Relaxed structures from a DFT study of an O vacancy holding one H in amorphous In-Ga oxide (In:Ga = 1:2)

They can include metastable forms and reference structures, such as a clean host or a free molecule. Learned potentials proposed many of the starting structures, and made any amorphous part.

A periodic cell (Ga48HIn24O107, charge +1), relaxed in HSE06:
180
Lattice="13.0972 0 0 0 13.0972 0 0 0 13.0972" pbc="T T T"
O 9.203 1.359 0.001
O 3.243 9.046 0.239
Ga 10.131 11.2 0.244
O 8.289 10.783 0.334
Ga 13.033 1.62 0.466
O 0.615 10.271 0.49
Ga 2.667 3.147 0.734
O 3.943 5.937 0.762
O 5.779 11.545 0.863
O 11.062 12.603 0.872
In 4.611 0.184 0.98
Ga 8.723 5.934 1.025
Ga 11.219 4.171 1.151
O 6.866 5.65 1.179
O 12.355 7.85 1.201
O 3.091 1.52 1.422
O 6.322 1.54 1.419
O 11.616 2.404 1.379
O 0.666 0.319 1.496
Ga 0.3 6.414 1.505
O 9.55 4.526 1.688
O 9.177 7.625 1.8
In 10.022 1.167 1.933
In 2 9.272 1.999
Ga 7.048 10.904 2.029
In 12.665 11.745 2.135
O 12.577 4.938 2.199
O 2.489 4.117 2.311
O 1.81 7.169 2.281
Ga 3.107 5.862 2.37
O 3.337 12.253 2.447
O 6.865 9.104 2.581
Ga 2.092 0.495 2.725
In 11.115 8.446 2.759
O 10.999 10.558 2.802
Ga 6.25 5.543 2.875
O 8.382 11.791 2.992
Ga 6.805 2.127 3.08
O 3.725 9.477 3.149
O 8.652 1.988 3.299
Ga 8.233 8.122 3.296
O 0.736 10.283 3.28
O 4.585 6.263 3.393
O 11.206 0.202 3.465
O 6.119 3.838 3.514
O 5.903 11.334 3.614
In 5.234 8.26 3.721
Ga 4.103 11.21 3.732
Ga 1.918 3.423 3.985
O 11.779 6.824 3.967
O 7.024 6.875 4.01
Ga 10.109 11.811 3.992
O 0.668 12.867 4.006
O 2.625 1.638 4.107
O 0.117 2.893 4.139
Ga 12.672 4.985 4.052
O 6.294 0.981 4.417
O 9.608 8.618 4.39
Ga 7.212 12.399 4.441
Ga 12.456 1.215 4.55
O 1.359 5.264 4.466
H 9.158 5.823 4.625
Ga 1.119 11.249 4.811
Ga 9.048 1.567 5.106
O 10.774 2.204 5.209
O 2.952 11.326 5.197
O 8.974 12.851 5.151
O 3.246 3.736 5.312
In 5.269 4.275 5.401
Ga 3.421 1.778 5.75
O 11.807 4.932 5.682
Ga 11.078 6.647 5.679
O 5.065 8.989 5.689
O 10.949 11.286 5.665
Ga 8.138 6.237 5.805
O 2.127 7.845 6.057
O 7.113 4.739 6.202
In 2.476 5.668 6.191
O 6.593 12.16 6.167
O 4.529 6.007 6.271
In 10.143 9.465 6.276
O 12.742 0.595 6.372
O 11.922 8.148 6.436
O 0.586 10.463 6.374
O 4.225 0.258 6.492
Ga 6.141 0.86 6.532
O 7.84 1.954 6.463
Ga 11.066 3.454 6.464
O 8.157 10.102 6.513
O 5.133 2.528 6.633
Ga 0.565 8.661 6.556
Ga 6.605 9.16 6.663
Ga 3.643 8.62 6.835
O 9.656 6.728 6.89
O 7.142 7.44 6.936
Ga 11.3 12.593 6.934
Ga 3.271 11.889 6.98
O 2.295 2.098 7.233
O 9.629 4.063 7.398
Ga 7.833 3.572 7.469
Ga 0.948 0.964 7.681
Ga 7.437 11.553 7.682
O 10.366 0.88 7.75
O 3.551 10.245 7.82
O 12.167 3.12 7.901
O 1.756 12.424 7.899
O 1.583 5.096 8.015
In 5.69 6.228 8.112
O 3.833 7.567 8.322
O 10.159 9.238 8.341
O 6.306 10.119 8.276
O 6.61 0.132 8.4
In 3.954 2.702 8.399
Ga 9.837 5.552 8.537
O 11.778 5.917 8.454
O 0.701 8.707 8.48
O 11.83 11.751 8.495
Ga 13.01 4.596 8.63
In 0.559 10.875 8.71
O 4.395 4.704 8.799
O 7.532 5.183 8.755
Ga 11.51 1.715 8.998
O 8.743 11.809 9.003
In 8.605 0.855 9.068
O 7.685 2.678 9.096
In 8.369 8.376 9.083
In 11.748 7.902 9.195
O 0.193 1.31 9.348
Ga 4.826 10.528 9.35
Ga 2.749 4.978 9.55
O 6.564 7.59 9.532
O 4.109 12.291 9.501
In 2.383 8.191 9.683
O 9.789 7.031 9.76
In 10.463 10.812 9.81
O 4.972 1.849 9.884
O 2.592 3.205 10.119
Ga 5.713 0.147 10.157
Ga 7.889 4.098 10.246
O 10.233 1.549 10.276
O 9.692 4.56 10.278
O 0.097 4.052 10.416
O 12.037 9.611 10.421
O 2.069 6.296 10.546
O 1.538 11.096 10.525
O 4.209 9.209 10.568
O 8.73 9.619 10.776
O 5.934 11.284 10.843
Ga 2.77 12.43 10.777
Ga 0.914 2.283 10.899
O 7.48 0.438 10.973
Ga 5.615 7.938 10.992
O 12.037 6.895 11.181
O 2.341 1.017 11.275
In 7.912 11.495 11.325
Ga 3.884 2.124 11.351
Ga 10.309 5.944 11.366
O 4.704 6.442 11.424
O 1.424 8.566 11.562
O 10.054 12.041 11.569
Ga 13.054 5.358 11.713
O 6.989 3.775 11.844
Ga 10.576 0.782 11.922
O 12.383 1.238 11.908
O 5.12 0.844 12.14
Ga 1.934 10.249 12.261
O 8.943 6.634 12.427
O 6.428 8.743 12.423
In 12.44 8.784 12.356
O 3.277 11.58 12.38
In 2.834 7.034 12.48
In 7.151 1.755 12.601
O 4.022 3.47 12.615
O 11.438 4.896 12.582
In 4.932 10.266 12.6
In 5.471 5.017 12.724
In 8.586 8.701 12.731
O 1.099 2.907 12.846
O 1.096 5.898 13.027
O 10.583 9.466 13.067

A periodic cell (Ga48HIn24O107, charge +1), relaxed in r2SCAN:
180
Lattice="13.0972 0 0 0 13.0972 0 0 0 13.0972" pbc="T T T"
O 9.229 1.317 0.002
O 10.632 9.434 0.016
Ga 10.223 11.198 0.196
O 3.269 9.049 0.314
O 8.379 10.845 0.255
Ga 13.053 1.528 0.507
O 0.633 10.25 0.568
Ga 2.67 3.031 0.745
O 4.008 5.965 0.817
O 5.882 11.518 0.896
O 11.145 12.591 0.858
In 4.665 0.113 0.992
Ga 8.751 5.857 1.003
Ga 11.258 4.078 1.102
O 6.922 5.535 1.189
O 12.365 7.806 1.22
O 3.137 1.419 1.441
O 6.356 1.504 1.437
O 11.626 2.31 1.399
O 0.741 0.246 1.53
O 9.59 4.435 1.625
Ga 0.31 6.373 1.551
O 9.089 7.601 1.755
In 9.989 1.062 1.96
Ga 7.277 10.963 1.97
In 2.021 9.215 2.091
O 12.592 4.861 2.178
In 12.7 11.686 2.163
O 2.424 4.01 2.296
O 1.85 7.09 2.331
H 7.679 9.471 2.342
Ga 3.108 5.715 2.357
O 3.462 12.152 2.562
In 10.999 8.416 2.698
Ga 2.182 0.403 2.78
O 10.982 10.54 2.796
O 8.477 12.087 2.874
Ga 6.44 5.665 2.959
Ga 6.829 2.131 3.099
O 6.308 7.644 3.15
O 8.677 1.97 3.338
Ga 8.105 7.958 3.338
O 3.683 9.307 3.34
O 0.752 10.254 3.361
O 11.27 0.146 3.491
O 6.238 3.837 3.53
O 4.517 5.787 3.533
O 6.084 11.107 3.633
Ga 4.249 11.026 3.81
O 11.713 6.776 3.908
Ga 1.912 3.394 4.013
Ga 12.64 4.881 4.02
Ga 10.136 11.791 4.004
O 2.712 1.646 4.107
O 8.036 6.117 4.061
O 0.77 12.865 4.068
O 0.121 2.849 4.164
In 4.619 7.751 4.32
O 9.507 8.646 4.337
O 6.267 0.924 4.396
O 1.312 5.251 4.447
Ga 7.223 12.376 4.43
Ga 12.488 1.164 4.573
Ga 1.211 11.237 4.859
Ga 9.058 1.512 5.12
O 10.785 2.146 5.223
O 8.972 12.78 5.213
In 5.163 4.318 5.264
O 3.044 11.293 5.276
O 3.162 3.767 5.409
O 11.787 4.883 5.657
Ga 11.153 6.627 5.651
O 10.971 11.229 5.672
Ga 3.415 1.749 5.781
Ga 7.998 6.22 5.881
O 4.922 9.144 5.863
O 4.458 6.257 6.085
O 2.131 7.881 6.064
In 2.395 5.675 6.205
In 10.087 9.409 6.231
O 6.55 12.135 6.163
O 12.745 0.554 6.395
O 7.819 1.943 6.443
O 6.89 4.798 6.376
O 11.927 8.124 6.443
O 0.621 10.489 6.43
Ga 6.117 0.85 6.5
Ga 11.032 3.419 6.463
O 4.209 0.267 6.632
O 5.111 2.532 6.555
Ga 0.555 8.69 6.568
O 8.136 10.108 6.568
O 9.598 6.688 6.661
Ga 6.544 9.244 6.677
O 7.015 7.482 6.866
Ga 11.302 12.545 6.939
Ga 3.561 8.661 7.026
Ga 3.277 11.866 7.07
O 2.251 2.095 7.234
O 9.551 4.087 7.3
Ga 7.77 3.541 7.452
O 10.355 0.847 7.75
Ga 0.943 0.929 7.708
Ga 7.418 11.581 7.704
O 12.113 3.104 7.913
O 1.518 5.129 8.031
O 3.45 10.245 8.023
O 1.767 12.414 7.991
In 5.689 6.234 8.086
O 10.161 9.213 8.316
O 6.279 10.156 8.326
O 6.615 0.15 8.406
In 3.95 2.666 8.374
O 11.708 5.886 8.374
O 3.777 7.494 8.41
Ga 9.76 5.506 8.544
O 0.706 8.671 8.497
O 11.858 11.761 8.521
Ga 12.956 4.58 8.64
O 4.326 4.729 8.594
O 7.625 5.247 8.797
In 0.579 10.851 8.803
Ga 11.506 1.679 9.001
O 8.734 11.789 9.036
In 8.604 0.86 9.073
O 7.671 2.699 9.092
In 8.361 8.412 9.136
In 11.749 7.873 9.167
O 0.187 1.299 9.366
Ga 2.743 4.992 9.52
O 6.534 7.619 9.51
Ga 4.84 10.532 9.463
O 4.137 12.311 9.571
O 9.782 7.008 9.723
In 2.36 8.191 9.777
In 10.488 10.793 9.796
O 5.021 1.903 9.883
O 2.634 3.223 10.109
Ga 5.723 0.179 10.198
O 10.233 1.562 10.288
Ga 7.923 4.097 10.27
O 9.748 4.505 10.267
O 0.105 4.024 10.412
O 12.083 9.598 10.414
O 2.042 6.253 10.594
O 1.582 11.075 10.626
O 4.224 9.177 10.658
O 8.789 9.597 10.817
Ga 0.89 2.252 10.931
O 5.956 11.255 10.913
Ga 2.805 12.429 10.862
O 7.502 0.45 10.968
Ga 5.634 7.884 11.03
O 12.074 6.866 11.144
O 2.361 1.033 11.284
Ga 3.906 2.153 11.343
In 7.957 11.502 11.308
Ga 10.361 5.895 11.36
O 4.72 6.373 11.422
O 10.135 12.039 11.536
Ga 0.037 5.351 11.706
O 1.444 8.552 11.652
O 7.015 3.757 11.845
Ga 10.612 0.778 11.925
O 12.426 1.207 11.911
O 5.136 0.838 12.126
O 8.991 6.586 12.401
In 12.471 8.742 12.371
Ga 1.98 10.249 12.369
In 2.869 7.009 12.534
O 6.471 8.677 12.465
O 3.333 11.597 12.478
In 7.183 1.747 12.626
O 11.508 4.859 12.559
O 4.027 3.455 12.655
In 4.987 10.22 12.674
In 5.51 4.986 12.799
In 8.622 8.665 12.798
O 1.095 2.854 12.87
O 1.13 5.873 13.07

A periodic cell (Ga48HIn24O107, charge +1), relaxed in HSE06:
180
Lattice="13.0972 0 0 0 13.0972 0 0 0 13.0972" pbc="T T T"
O 9.248 1.327 0.013
O 10.608 9.46 0.092
O 8.367 10.903 0.198
Ga 10.204 11.233 0.161
O 3.276 9.034 0.297
Ga 13.069 1.534 0.508
O 0.641 10.23 0.546
Ga 2.692 3.027 0.749
O 3.998 5.963 0.757
O 5.852 11.51 0.897
O 11.15 12.559 0.906
In 4.688 0.125 1.006
Ga 8.755 5.891 1.029
Ga 11.243 4.084 1.117
O 6.926 5.543 1.191
O 12.371 7.805 1.244
O 3.145 1.409 1.439
O 6.371 1.499 1.439
O 11.638 2.32 1.392
O 0.741 0.244 1.538
O 9.582 4.457 1.63
Ga 0.325 6.374 1.556
O 9.102 7.612 1.812
In 10.036 1.06 1.959
Ga 7.244 10.904 1.957
In 2.084 9.182 2.083
H 7.505 9.361 2.088
In 12.738 11.646 2.119
O 12.588 4.87 2.177
O 2.451 4.016 2.297
Ga 3.149 5.718 2.322
O 1.87 7.07 2.33
O 3.487 12.158 2.572
In 10.989 8.427 2.706
Ga 2.192 0.389 2.784
O 11.086 10.516 2.891
O 8.489 11.959 2.884
Ga 6.464 5.629 2.966
Ga 6.848 2.109 3.107
O 6.356 7.614 3.221
O 8.695 1.938 3.315
O 3.732 9.256 3.341
O 0.832 10.265 3.305
Ga 8.14 7.885 3.406
O 11.276 0.158 3.509
O 6.239 3.805 3.545
O 4.555 5.786 3.493
O 6.087 11.087 3.64
Ga 4.257 10.992 3.795
O 11.608 6.756 3.87
Ga 1.918 3.388 4.007
Ga 12.621 4.844 4.019
Ga 10.182 11.771 4.009
O 2.715 1.638 4.106
O 8.079 6.047 4.063
O 0.781 12.858 4.081
O 0.123 2.841 4.153
O 6.322 0.875 4.401
In 4.673 7.723 4.375
O 9.435 8.748 4.376
Ga 7.277 12.331 4.401
O 1.278 5.229 4.457
Ga 12.498 1.157 4.577
Ga 1.216 11.217 4.834
Ga 9.081 1.495 5.101
O 10.782 2.166 5.244
O 9.018 12.776 5.16
In 5.136 4.303 5.257
O 3.039 11.245 5.251
O 3.153 3.752 5.403
O 11.749 4.892 5.643
Ga 11.095 6.622 5.616
O 10.931 11.223 5.74
Ga 3.454 1.711 5.766
Ga 7.967 6.165 5.881
O 4.872 9.155 5.898
O 4.381 6.22 6.045
O 2.066 7.859 6.103
In 2.353 5.658 6.191
O 6.725 12.065 6.175
O 11.901 8.122 6.33
In 10.103 9.394 6.285
O 12.738 0.583 6.408
O 7.845 1.912 6.434
O 6.873 4.735 6.358
O 0.604 10.475 6.4
O 4.277 0.185 6.531
Ga 6.165 0.788 6.469
O 5.117 2.483 6.535
Ga 11 3.445 6.475
Ga 0.499 8.681 6.575
O 9.546 6.726 6.654
O 6.807 7.382 6.658
Ga 6.438 9.16 6.835
Ga 3.486 8.678 7.02
Ga 3.276 11.848 7.019
Ga 11.33 12.539 6.974
O 8.152 9.787 7.088
O 2.325 2.052 7.237
O 9.521 4.141 7.297
Ga 7.767 3.511 7.429
Ga 0.956 0.958 7.698
O 10.362 0.822 7.782
Ga 7.372 11.557 7.813
O 12.07 3.143 7.932
O 1.776 12.444 7.913
O 1.491 5.12 8.025
O 3.295 10.247 8.038
In 5.673 6.236 8.085
O 6.045 10.294 8.275
O 6.61 0.153 8.415
In 3.995 2.672 8.365
O 11.692 5.927 8.408
O 3.791 7.523 8.395
O 10.388 9.263 8.358
O 0.667 8.689 8.509
O 4.31 4.732 8.564
Ga 9.735 5.553 8.552
O 11.935 11.798 8.562
Ga 12.925 4.61 8.657
In 0.661 10.873 8.739
O 7.549 5.261 8.805
Ga 11.514 1.689 8.999
In 8.605 0.863 9.084
O 7.689 2.703 9.074
In 8.467 8.557 9.071
O 8.741 11.792 9.079
In 11.773 7.888 9.27
O 0.205 1.353 9.351
O 6.575 7.783 9.352
Ga 2.726 4.974 9.492
Ga 4.72 10.591 9.495
O 4.081 12.36 9.6
O 9.745 7.052 9.709
In 2.357 8.191 9.75
In 10.574 10.838 9.837
O 5.025 1.91 9.891
O 2.641 3.22 10.097
Ga 5.712 0.182 10.223
O 10.235 1.602 10.28
Ga 7.886 4.107 10.251
O 9.697 4.56 10.265
O 0.124 4.058 10.424
O 12.07 9.586 10.54
O 2.121 6.27 10.569
O 4.215 9.187 10.648
O 1.562 11.1 10.609
O 8.832 9.643 10.809
Ga 0.91 2.284 10.932
Ga 5.692 7.934 10.919
O 5.942 11.303 10.893
Ga 2.767 12.456 10.902
O 7.506 0.47 10.974
O 12.036 6.857 11.19
O 2.36 1.062 11.315
Ga 3.917 2.165 11.348
In 7.954 11.52 11.277
Ga 10.32 5.922 11.373
O 4.826 6.416 11.389
O 10.166 12.089 11.531
O 1.456 8.541 11.624
O 7.012 3.75 11.84
Ga 13.076 5.335 11.751
Ga 10.613 0.829 11.909
O 12.428 1.23 11.916
O 5.141 0.849 12.137
Ga 1.975 10.226 12.338
O 8.998 6.645 12.44
O 6.495 8.73 12.373
In 12.463 8.76 12.437
In 2.886 7.011 12.482
O 3.317 11.567 12.464
In 7.198 1.752 12.636
O 11.457 4.835 12.558
O 4.045 3.464 12.657
In 4.988 10.22 12.66
In 5.531 5.013 12.773
In 8.613 8.72 12.795
O 1.108 2.862 12.884
O 1.115 5.904 13.049
